Relaxed point defects in Ca2Hf3Ge4 (Pnma)

Each is one defect in a periodic cell, named by the atoms that it adds and removes. Nearby atoms may have rearranged, and its site needn't be the most stable one. Unless it was free, the lattice is the bulk crystal's, which may come from another functional.

One Ca vacancy (Ca15Ge32Hf24), relaxed in r2SCAN:
71
Lattice="-7.3902 0 7.3984 0 0 14.7967 0 13.9038 29.5935" pbc="T T T"
Ge -1.344 0.638 4.064
Ge -5.074 0.653 7.094
Ca -0.062 1.316 8.688
Ca -3.785 1.311 9.808
Hf -1.332 3.475 11.127
Ge -1.341 0.648 11.443
Ge -4.044 3.445 12.081
Hf -6.285 1.7 12.256
Hf -2.456 1.71 13.686
Ge -0.341 3.491 13.814
Ge -5.019 0.653 14.467
Hf -5.019 3.442 14.755
Ge -2.327 3.513 15.815
Ca -0.057 5.635 16.092
Ca -3.736 1.317 17.202
Ca -3.764 5.633 17.205
Ge -6.034 3.474 17.461
Hf -1.315 3.428 18.476
Ge -1.346 6.288 18.83
Ge -4.05 3.479 19.479
Hf -6.248 1.739 19.691
Hf -6.255 5.222 19.687
Hf -2.575 1.733 21.006
Hf -2.565 5.213 20.994
Ge -0.359 3.462 21.207
Ge -5.031 6.294 21.855
Hf -5.071 3.419 22.192
Ge -2.351 7.603 22.527
Ge -2.345 3.475 23.221
Hf -4.828 8.684 23.386
Ca -0.068 5.625 23.475
Ca -3.776 5.61 24.611
Hf -1.126 8.682 24.705
Ge -6.067 3.408 24.847
Ge -6.036 7.605 25.559
Ge -1.352 6.297 26.222
Ge -1.343 10.444 26.932
Hf -6.261 5.202 27.091
Ca -3.623 8.275 27.185
Ca -7.325 8.27 28.297
Hf -2.565 5.21 28.402
Ge -5.063 10.413 28.571
Ge -5.05 6.301 29.251
Hf -2.361 10.449 29.624
Ge -2.345 7.605 29.927
Ge -7.037 10.418 30.57
Hf -4.811 8.689 30.793
Hf -4.849 12.15 30.798
Hf -1.128 8.686 32.089
Hf -1.089 12.261 32.062
Ge -3.309 10.446 32.321
Ge -6.038 7.612 32.962
Hf -6.059 10.434 33.27
Ge -1.354 10.438 34.294
Ca -3.62 8.275 34.575
Ca -3.628 12.587 34.578
Ca -7.324 8.272 35.703
Ca -7.331 12.648 35.77
Ge -5.056 10.427 35.968
Hf -2.36 10.418 37.027
Ge -2.359 13.25 37.319
Ge -7.039 10.444 37.97
Hf -4.815 12.164 38.197
Hf -1.135 12.167 39.488
Ge -3.331 10.416 39.722
Ge -6 13.228 40.375
Hf -6.056 10.43 40.665
Ca -3.625 12.574 41.983
Ca -7.319 12.574 43.099
Ge -2.434 13.217 44.709
Ge -6.062 13.253 47.77

One Hf vacancy (Ca16Ge32Hf23), relaxed in r2SCAN:
71
Lattice="-7.3902 0 7.3984 0 0 14.7967 0 13.9038 29.5935" pbc="T T T"
Ge -1.351 0.672 4.051
Ge -5.038 0.485 7.008
Ca -0.039 1.294 8.681
Ca -3.778 1.388 9.72
Hf -1.347 3.476 11.066
Ge -1.339 0.676 11.394
Ge -4.062 3.476 12.072
Hf -6.269 1.694 12.335
Hf -2.54 1.728 13.595
Ge -0.393 3.476 13.735
Ge -5.014 0.642 14.489
Hf -4.965 3.476 14.761
Ge -2.293 3.476 15.826
Ca -3.739 1.309 17.198
Ca -3.739 5.643 17.198
Ge -6.025 3.476 17.476
Hf -1.348 3.476 18.572
Ge -1.351 6.28 18.848
Ge -4.077 3.476 19.389
Hf -6.188 1.746 19.75
Hf -6.188 5.206 19.75
Hf -2.699 1.771 21.01
Hf -2.699 5.181 21.01
Ge -0.343 3.476 21.244
Ge -5.038 6.467 21.805
Ge -2.373 7.599 22.497
Ge -2.143 3.476 23.157
Hf -4.841 8.699 23.391
Ca -7.354 1.39 23.468
Ca -7.354 5.562 23.468
Ca -0.039 5.658 23.478
Ca -3.778 5.563 24.517
Hf -1.141 8.685 24.68
Ge -6.062 3.476 25.093
Ge -6.028 7.599 25.558
Ge -1.339 6.276 26.191
Ge -1.369 10.428 26.912
Hf -6.269 5.258 27.132
Ca -3.624 8.269 27.173
Ca -7.33 8.28 28.305
Hf -2.54 5.223 28.392
Ge -5.05 10.428 28.571
Ge -5.014 6.31 29.286
Hf -2.366 10.428 29.629
Ge -2.351 7.599 29.924
Ge -7.035 10.428 30.571
Hf -4.836 8.686 30.806
Hf -4.836 12.17 30.806
Hf -1.124 8.664 32.092
Hf -1.124 12.191 32.092
Ge -3.33 10.428 32.313
Ge -6.067 7.591 32.967
Hf -6.071 10.428 33.257
Ge -1.35 10.428 34.306
Ca -3.626 8.302 34.555
Ca -3.626 12.554 34.555
Ca -7.339 8.271 35.696
Ca -7.339 12.585 35.696
Ge -5.061 10.428 35.959
Hf -2.363 10.428 37.031
Ge -2.373 13.256 37.294
Ge -7.047 10.428 37.967
Hf -4.841 12.156 38.188
Hf -1.141 12.17 39.477
Ge -3.342 10.428 39.726
Ge -6.028 13.257 40.355
Hf -6.057 10.428 40.661
Ca -3.624 12.587 41.97
Ca -7.33 12.575 43.102
Ge -2.351 13.257 44.721
Ge -6.067 13.264 47.764

One Ge vacancy (Ca16Ge31Hf24), relaxed in r2SCAN:
71
Lattice="-7.3902 0 7.3984 0 0 14.7967 0 13.9038 29.5935" pbc="T T T"
Ge -1.362 0.651 4.038
Ge -5.077 0.649 7.054
Ca -0.092 1.335 8.705
Ca -3.789 1.312 9.813
Hf -1.368 3.47 11.129
Ge -1.393 0.667 11.467
Ge -4.062 3.483 12.077
Hf -6.289 1.796 12.251
Hf -2.675 1.722 13.629
Ge -0.406 3.449 13.825
Hf -5.043 3.611 14.714
Ge -2.386 3.458 15.826
Ca -0.087 1.315 16.08
Ca -0.084 5.619 16.086
Ca -3.786 1.312 17.201
Ca -3.781 5.636 17.219
Ge -6.061 3.48 17.455
Hf -1.371 3.449 18.519
Ge -1.38 6.279 18.845
Ge -4.082 3.465 19.459
Hf -6.299 1.733 19.675
Hf -6.293 5.203 19.695
Hf -2.597 1.725 21.01
Hf -2.587 5.191 21.017
Ge -0.373 3.446 21.22
Ge -5.063 6.286 21.86
Hf -5.061 3.464 22.15
Ge -2.325 7.602 22.537
Ge -2.36 3.458 23.237
Hf -4.789 8.7 23.392
Ca -0.094 5.641 23.497
Ca -3.776 5.633 24.601
Hf -1.102 8.689 24.7
Ge -6.044 3.465 24.855
Ge -6.003 7.613 25.558
Ge -1.364 6.298 26.233
Ge -1.321 10.424 26.929
Hf -6.309 5.215 27.071
Ca -3.604 8.278 27.183
Ca -7.304 8.278 28.309
Hf -2.57 5.223 28.406
Ge -5.028 10.438 28.561
Ge -5.06 6.322 29.261
Hf -2.332 10.376 29.628
Ge -2.324 7.605 29.939
Ge -7.008 10.422 30.564
Hf -4.809 8.686 30.793
Hf -4.714 12.048 30.858
Hf -1.076 8.675 32.12
Hf -1.088 12.171 32.097
Ge -3.269 10.383 32.363
Ge -6.022 7.598 32.971
Hf -6.022 10.415 33.259
Ge -1.333 10.435 34.33
Ca -3.61 8.254 34.605
Ca -3.604 12.584 34.584
Ca -7.293 8.265 35.708
Ca -7.317 12.594 35.704
Ge -5.031 10.436 35.969
Hf -2.335 10.431 37.033
Ge -2.315 13.25 37.337
Ge -7.01 10.441 37.965
Hf -4.798 12.176 38.2
Hf -1.078 12.164 39.497
Ge -3.303 10.432 39.726
Ge -5.984 13.271 40.412
Hf -6.03 10.429 40.668
Ca -3.562 12.552 41.973
Ca -7.318 12.577 43.113
Ge -2.416 13.272 44.751
Ge -5.993 13.254 47.694
